Relaxed crystal structures

CsYMgF6 (Imma), relaxed in r2SCAN:
{"group": "Imma", "cell": {"a": 7.56, "b": 8.019, "c": 10.703}, "sites": [["Cs", "4e", 0, 0.25, 0.5716], ["Y", "4a", 0, 0, 0], ["Mg", "4c", 0.25, 0.25, 0.25], ["F", "4e", 0, 0.25, 0.9139], ["F", "4e", 0, 0.25, 0.2854], ["F", "16j", 0.2167, 0.0746, 0.1188]]}

CsK2YF6 (F-43m), relaxed in r2SCAN:
{"group": "F-43m", "cell": {"a": 9.357}, "sites": [["Cs", "4c", 0.25, 0.25, 0.25], ["K", "4d", 0.75, 0.75, 0.75], ["K", "4b", 0.5, 0.5, 0.5], ["Y", "4a", 0, 0, 0], ["F", "24f", 0.2308, 0, 0]]}

CsCaYF6 (F-43m), relaxed in r2SCAN:
{"group": "F-43m", "cell": {"a": 8.904}, "sites": [["Cs", "4c", 0.25, 0.25, 0.25], ["Ca", "4b", 0.5, 0.5, 0.5], ["Y", "4a", 0, 0, 0], ["F", "24f", 0.2452, 0, 0]]}

Cs2KYF6 (P21/c), relaxed in r2SCAN:
{"group": "P2_1/n", "cell": {"a": 6.699, "b": 6.644, "c": 9.428, "beta": 89.91}, "sites": [["Y", "2a", 0, 0, 0], ["K", "2d", 0, 0, 0.5], ["Cs", "4e", 0.5013, 0.9898, 0.2504], ["F", "4e", 0.0429, 0.0042, 0.2282], ["F", "4e", 0.7542, 0.2106, 0.0223], ["F", "4e", 0.2081, 0.2486, 0.978]]}
